Relaxed structures from a DFT study of a single Mo adatom on Mo(110) with Ir in a quarter of its top layer

They can include metastable forms and reference structures, such as a clean host or a free molecule. Learned potentials proposed many of the starting structures, and made any amorphous part.

A clean slab (Ir4Mo60), relaxed in r2SCAN+rVV10 with the first 32 atoms held:
64
Lattice="10.8887 0 0 -3.6296 10.266 0 0 0 22.2" pbc="T T F"
Mo 0 0 2
Mo 2.722 0 2
Mo 5.444 0 2
Mo 8.166 0 2
Mo -0.907 2.567 2
Mo 1.815 2.567 2
Mo 4.537 2.567 2
Mo 7.259 2.567 2
Mo -1.815 5.133 2
Mo 0.907 5.133 2
Mo 3.63 5.133 2
Mo 6.352 5.133 2
Mo -2.722 7.699 2
Mo 0 7.699 2
Mo 2.722 7.699 2
Mo 5.444 7.699 2
Mo 0.907 1.283 4.223
Mo 3.63 1.283 4.223
Mo 6.352 1.283 4.223
Mo 9.074 1.283 4.223
Mo 0 3.85 4.223
Mo 2.722 3.85 4.223
Mo 5.444 3.85 4.223
Mo 8.166 3.85 4.223
Mo -0.907 6.416 4.223
Mo 1.815 6.416 4.223
Mo 4.537 6.416 4.223
Mo 7.259 6.416 4.223
Mo -1.815 8.983 4.223
Mo 0.907 8.983 4.223
Mo 3.63 8.983 4.223
Mo 6.352 8.983 4.223
Mo 1.837 2.597 6.423
Mo 7.281 2.597 6.423
Mo 3.608 5.102 6.423
Mo 9.052 5.102 6.423
Mo 0.022 7.73 6.423
Mo 5.466 7.73 6.423
Mo 1.793 10.235 6.423
Mo 7.237 10.235 6.423
Mo 2.695 0.019 6.485
Mo 8.14 0.019 6.485
Mo -0.88 2.547 6.485
Mo 4.564 2.547 6.485
Mo 0.88 5.152 6.485
Mo 6.325 5.152 6.485
Mo -2.695 7.68 6.485
Mo 2.749 7.68 6.485
Ir 0.907 1.283 8.496
Ir 6.352 1.283 8.496
Mo 2.722 3.85 8.533
Mo 8.166 3.85 8.533
Ir -0.907 6.416 8.496
Ir 4.537 6.416 8.496
Mo 0.907 8.983 8.533
Mo 6.352 8.983 8.533
Mo 3.63 1.283 8.633
Mo 9.074 1.283 8.633
Mo 0 3.85 8.633
Mo 5.444 3.85 8.633
Mo 1.815 6.416 8.633
Mo 7.259 6.416 8.633
Mo -1.815 8.983 8.633
Mo 3.63 8.983 8.633

A clean slab (Ir4Mo60), relaxed in PBEsol with the first 32 atoms held:
64
Lattice="10.8412 0 0 -3.6138 10.2212 0 0 0 22.1032" pbc="T T F"
Mo 0 0 1.991
Mo 2.71 0 1.991
Mo 5.421 0 1.991
Mo 8.131 0 1.991
Mo -0.903 2.555 1.991
Mo 1.807 2.555 1.991
Mo 4.517 2.555 1.991
Mo 7.228 2.555 1.991
Mo -1.807 5.111 1.991
Mo 0.903 5.111 1.991
Mo 3.614 5.111 1.991
Mo 6.324 5.111 1.991
Mo -2.71 7.666 1.991
Mo 0 7.666 1.991
Mo 2.71 7.666 1.991
Mo 5.421 7.666 1.991
Mo 0.903 1.278 4.204
Mo 3.614 1.278 4.204
Mo 6.324 1.278 4.204
Mo 9.034 1.278 4.204
Mo 0 3.833 4.204
Mo 2.71 3.833 4.204
Mo 5.421 3.833 4.204
Mo 8.131 3.833 4.204
Mo -0.903 6.388 4.204
Mo 1.807 6.388 4.204
Mo 4.517 6.388 4.204
Mo 7.228 6.388 4.204
Mo -1.807 8.944 4.204
Mo 0.903 8.944 4.204
Mo 3.614 8.944 4.204
Mo 6.324 8.944 4.204
Mo 1.828 2.586 6.39
Mo 7.249 2.586 6.39
Mo 3.592 5.08 6.39
Mo 9.013 5.08 6.39
Mo 0.021 7.696 6.39
Mo 5.442 7.696 6.39
Mo 1.785 10.191 6.39
Mo 7.206 10.191 6.39
Mo 2.683 0.019 6.454
Mo 8.104 0.019 6.454
Mo -0.877 2.536 6.454
Mo 4.544 2.536 6.454
Mo 0.876 5.13 6.454
Mo 6.297 5.13 6.454
Mo -2.683 7.647 6.454
Mo 2.737 7.647 6.454
Ir 0.903 1.278 8.46
Ir 6.324 1.278 8.46
Mo 2.71 3.833 8.492
Mo 8.131 3.833 8.492
Ir -0.903 6.388 8.46
Ir 4.517 6.388 8.46
Mo 0.903 8.944 8.492
Mo 6.324 8.944 8.492
Mo 3.614 1.278 8.586
Mo 9.034 1.278 8.586
Mo 0 3.833 8.586
Mo 5.421 3.833 8.586
Mo 1.807 6.388 8.586
Mo 7.228 6.388 8.586
Mo -1.807 8.944 8.586
Mo 3.614 8.944 8.586

A clean slab (Ir4Mo60), relaxed in RPBE with the first 32 atoms held:
64
Lattice="10.9981 0 0 -3.666 10.3691 0 0 0 22.4231" pbc="T T F"
Mo 0 0 2.02
Mo 2.749 0 2.02
Mo 5.499 0 2.02
Mo 8.249 0 2.02
Mo -0.916 2.592 2.02
Mo 1.833 2.592 2.02
Mo 4.583 2.592 2.02
Mo 7.332 2.592 2.02
Mo -1.833 5.185 2.02
Mo 0.916 5.185 2.02
Mo 3.666 5.185 2.02
Mo 6.416 5.185 2.02
Mo -2.749 7.777 2.02
Mo 0 7.777 2.02
Mo 2.75 7.777 2.02
Mo 5.499 7.777 2.02
Mo 0.916 1.296 4.265
Mo 3.666 1.296 4.265
Mo 6.416 1.296 4.265
Mo 9.165 1.296 4.265
Mo 0 3.888 4.265
Mo 2.749 3.888 4.265
Mo 5.499 3.888 4.265
Mo 8.249 3.888 4.265
Mo -0.916 6.481 4.265
Mo 1.833 6.481 4.265
Mo 4.582 6.481 4.265
Mo 7.332 6.481 4.265
Mo -1.833 9.073 4.265
Mo 0.916 9.073 4.265
Mo 3.666 9.073 4.265
Mo 6.416 9.073 4.265
Mo 1.855 2.624 6.487
Mo 7.354 2.624 6.487
Mo 3.644 5.153 6.487
Mo 9.143 5.153 6.487
Mo 0.022 7.809 6.487
Mo 5.521 7.809 6.487
Mo 1.811 10.337 6.487
Mo 7.31 10.337 6.487
Mo 2.721 0.02 6.551
Mo 8.22 0.02 6.551
Mo -0.888 2.572 6.551
Mo 4.611 2.572 6.551
Mo 0.888 5.205 6.551
Mo 6.387 5.205 6.551
Mo -2.721 7.757 6.551
Mo 2.778 7.757 6.551
Ir 0.916 1.296 8.588
Ir 6.416 1.296 8.588
Mo 2.749 3.888 8.613
Mo 8.249 3.888 8.613
Ir -0.916 6.481 8.588
Ir 4.582 6.481 8.588
Mo 0.916 9.073 8.613
Mo 6.416 9.073 8.613
Mo 3.666 1.296 8.706
Mo 9.165 1.296 8.706
Mo 0 3.888 8.706
Mo 5.499 3.888 8.706
Mo 1.833 6.481 8.706
Mo 7.332 6.481 8.706
Mo -1.833 9.073 8.706
Mo 3.666 9.073 8.706
